Relaxed surfaces of Cu3Li (Pmmn)

Miller indices refer to the conventional cell with roughly a = 4.2 Å, b = 5.1 Å, c = 4.4 Å. A slab's termination, or an adsorbate's site, needn't be the most stable one. Unless it was free, the lattice is the bulk crystal's, which may come from another functional.

A (001) slab (12 Cu and 4 Li atoms), relaxed in RPBE:
16
Lattice="4.293 0 0 0 5.2031 0 0 0 21.7154" pbc="T T F"
Li 1.073 1.301 6.843
Cu 1.073 3.902 7.288
Cu 3.22 2.614 7.86
Cu 3.22 5.191 7.86
Cu 1.073 0.029 9.35
Cu 1.073 2.573 9.35
Cu 3.22 1.301 10.076
Li 3.22 3.902 10.131
Li 1.073 1.301 11.585
Cu 1.073 3.902 11.639
Cu 3.22 2.631 12.365
Cu 3.22 5.174 12.365
Cu 1.073 0.012 13.855
Cu 1.073 2.589 13.855
Cu 3.22 1.301 14.427
Li 3.22 3.902 14.872

A (001) slab with O added as an adsorbate (24 Cu, 8 Li and 1 O atoms), relaxed in RPBE with the first 16 atoms held:
33
Lattice="4.293 5.2031 0 -4.293 5.2031 0 0 0 21.7154" pbc="T T F"
Li 1.073 1.301 5.593
Li 1.073 6.504 5.593
Cu -3.22 3.902 6.038
Cu 1.073 3.902 6.038
Cu -1.073 2.614 6.61
Cu -1.073 5.191 6.61
Cu 3.22 5.191 6.61
Cu -1.073 7.817 6.61
Cu 1.073 2.573 8.1
Cu -3.22 5.232 8.1
Cu 1.073 5.232 8.1
Cu 1.073 7.776 8.1
Cu -1.073 1.301 8.826
Cu -1.073 6.504 8.826
Li -1.073 3.902 8.881
Li 3.22 3.902 8.881
Li 1.073 1.304 10.366
Cu -3.22 3.902 10.365
Cu 1.073 3.902 10.417
Li 1.073 6.501 10.366
Cu -1.074 2.639 11.117
Cu -1.074 5.166 11.117
Cu 3.22 5.166 11.117
Cu -1.073 7.842 11.117
Cu -3.22 5.172 12.609
Cu 1.073 7.835 12.609
Cu 1.073 2.506 12.695
Cu 1.073 5.299 12.695
Cu -1.073 1.301 13.138
Cu -1.073 6.504 13.138
Li -0.771 3.902 13.986
Li 2.917 3.902 13.986
O 1.073 3.902 14.055

A (001) slab with O added as an adsorbate (24 Cu, 8 Li and 1 O atoms), relaxed in RPBE with the first 16 atoms held:
33
Lattice="4.293 5.2031 0 -4.293 5.2031 0 0 0 21.7154" pbc="T T F"
Li 1.073 1.301 5.593
Li 1.073 6.504 5.593
Cu -3.22 3.902 6.038
Cu 1.073 3.902 6.038
Cu -1.073 2.614 6.61
Cu -1.073 5.191 6.61
Cu 3.22 5.191 6.61
Cu -1.073 7.817 6.61
Cu 1.073 2.573 8.1
Cu -3.22 5.232 8.1
Cu 1.073 5.232 8.1
Cu 1.073 7.776 8.1
Cu -1.073 1.301 8.826
Cu -1.073 6.504 8.826
Li -1.073 3.902 8.881
Li 3.22 3.902 8.881
Li -3.215 6.482 10.333
Cu -3.188 3.877 10.37
Cu 1.091 3.898 10.39
Li 1.082 6.475 10.362
Cu -1.01 5.147 11.122
Cu 3.243 5.179 11.096
Cu -1.074 7.847 11.119
Cu -1.066 2.6 11.183
Cu 1.047 2.476 12.554
Cu -3.177 5.146 12.574
Cu 1.026 7.8 12.581
Cu 1.055 5.115 12.689
Cu -1.091 6.488 13.149
Cu -1.019 1.237 13.279
Li -1.05 3.851 13.652
Li -1.098 9.022 13.968
O 2.171 5.272 14.229

A (001) slab (24 Cu and 8 Li atoms), relaxed in RPBE with the first 16 atoms held:
32
Lattice="4.293 5.2031 0 -4.293 5.2031 0 0 0 21.7154" pbc="T T F"
Li 1.073 1.301 5.593
Li 1.073 6.504 5.593
Cu -3.22 3.902 6.038
Cu 1.073 3.902 6.038
Cu -1.073 2.614 6.61
Cu -1.073 5.191 6.61
Cu 3.22 5.191 6.61
Cu -1.073 7.817 6.61
Cu 1.073 2.573 8.1
Cu -3.22 5.232 8.1
Cu 1.073 5.232 8.1
Cu 1.073 7.776 8.1
Cu -1.073 1.301 8.826
Cu -1.073 6.504 8.826
Li -1.073 3.902 8.881
Li 3.22 3.902 8.881
Li 1.073 1.302 10.334
Li 1.073 6.502 10.334
Cu -3.22 3.902 10.384
Cu 1.073 3.902 10.387
Cu -1.072 2.628 11.106
Cu -1.072 5.177 11.106
Cu 3.219 5.177 11.106
Cu -1.074 7.831 11.106
Cu 1.073 2.593 12.611
Cu -3.22 5.219 12.597
Cu 1.073 5.212 12.611
Cu 1.073 7.789 12.597
Cu -1.073 1.301 13.171
Cu -1.073 6.504 13.171
Li -1.089 3.902 13.603
Li -1.058 9.105 13.603

A (001) slab with CO added as an adsorbate (1 C, 24 Cu, 8 Li and 1 O atoms), relaxed in RPBE with the first 16 atoms held:
34
Lattice="4.293 5.2031 0 -4.293 5.2031 0 0 0 21.7154" pbc="T T F"
Li 1.073 1.301 5.593
Li 1.073 6.504 5.593
Cu -3.22 3.902 6.038
Cu 1.073 3.902 6.038
Cu -1.073 2.614 6.61
Cu -1.073 5.191 6.61
Cu 3.22 5.191 6.61
Cu -1.073 7.817 6.61
Cu 1.073 2.573 8.1
Cu -3.22 5.232 8.1
Cu 1.073 5.232 8.1
Cu 1.073 7.776 8.1
Cu -1.073 1.301 8.826
Cu -1.073 6.504 8.826
Li -1.073 3.902 8.881
Li 3.22 3.902 8.881
Li -3.206 6.504 10.344
Li 1.059 6.504 10.344
Cu -3.22 3.902 10.374
Cu 1.073 3.902 10.374
Cu -1.073 2.642 11.094
Cu 3.22 5.162 11.094
Cu -1.073 5.206 11.187
Cu -1.073 7.801 11.187
Cu 1.058 2.592 12.587
Cu -3.235 5.212 12.587
Cu 1.088 5.212 12.587
Cu 1.088 7.795 12.587
Cu -1.073 1.301 13.152
Cu -1.073 6.504 13.342
Li -1.073 3.896 13.615
Li 3.22 3.908 13.615
C -1.073 6.504 15.187
O -1.073 6.504 16.348

A (001) slab with CO added as an adsorbate (1 C, 24 Cu, 8 Li and 1 O atoms), relaxed in RPBE with the first 16 atoms held:
34
Lattice="4.293 5.2031 0 -4.293 5.2031 0 0 0 21.7154" pbc="T T F"
Li 1.073 1.301 5.593
Li 1.073 6.504 5.593
Cu -3.22 3.902 6.038
Cu 1.073 3.902 6.038
Cu -1.073 2.614 6.61
Cu -1.073 5.191 6.61
Cu 3.22 5.191 6.61
Cu -1.073 7.817 6.61
Cu 1.073 2.573 8.1
Cu -3.22 5.232 8.1
Cu 1.073 5.232 8.1
Cu 1.073 7.776 8.1
Cu -1.073 1.301 8.826
Cu -1.073 6.504 8.826
Li -1.073 3.902 8.881
Li 3.22 3.902 8.881
Cu 1.073 3.901 10.381
Li -3.22 6.489 10.36
Li 1.073 6.517 10.359
Cu 1.073 9.104 10.389
Cu -1.096 2.636 11.104
Cu -1.096 5.167 11.103
Cu 3.243 5.167 11.103
Cu -1.05 7.839 11.104
Cu 1.073 2.565 12.578
Cu 1.073 5.236 12.577
Cu -3.22 5.183 12.75
Cu 1.073 7.82 12.749
Cu -1.073 6.502 13.148
Cu 3.22 6.502 13.148
Li -0.929 3.901 13.626
Li 3.075 3.901 13.626
C -3.22 3.901 14.287
O 1.073 9.103 15.477

A (001) slab with CO added as an adsorbate (1 C, 24 Cu, 8 Li and 1 O atoms), relaxed in RPBE with the first 16 atoms held:
34
Lattice="4.293 5.2031 0 -4.293 5.2031 0 0 0 21.7154" pbc="T T F"
Li 1.073 1.301 5.593
Li 1.073 6.504 5.593
Cu -3.22 3.902 6.038
Cu 1.073 3.902 6.038
Cu -1.073 2.614 6.61
Cu -1.073 5.191 6.61
Cu 3.22 5.191 6.61
Cu -1.073 7.817 6.61
Cu 1.073 2.573 8.1
Cu -3.22 5.232 8.1
Cu 1.073 5.232 8.1
Cu 1.073 7.776 8.1
Cu -1.073 1.301 8.826
Cu -1.073 6.504 8.826
Li -1.073 3.902 8.881
Li 3.22 3.902 8.881
Cu 1.059 3.901 10.377
Li -3.227 6.493 10.356
Li 1.066 6.511 10.356
Cu 1.063 9.104 10.385
Cu -1.1 2.641 11.123
Cu -1.1 5.16 11.124
Cu 3.225 5.167 11.092
Cu -1.067 7.837 11.092
Cu 1.072 2.584 12.593
Cu 1.071 5.215 12.593
Cu -3.225 5.195 12.714
Cu 1.068 7.805 12.712
Cu -1.074 6.51 13.147
Cu 3.22 6.491 13.147
Li 3.16 3.9 13.629
Li -0.901 3.899 13.846
C -3.161 3.896 14.234
O -2.613 3.895 15.304
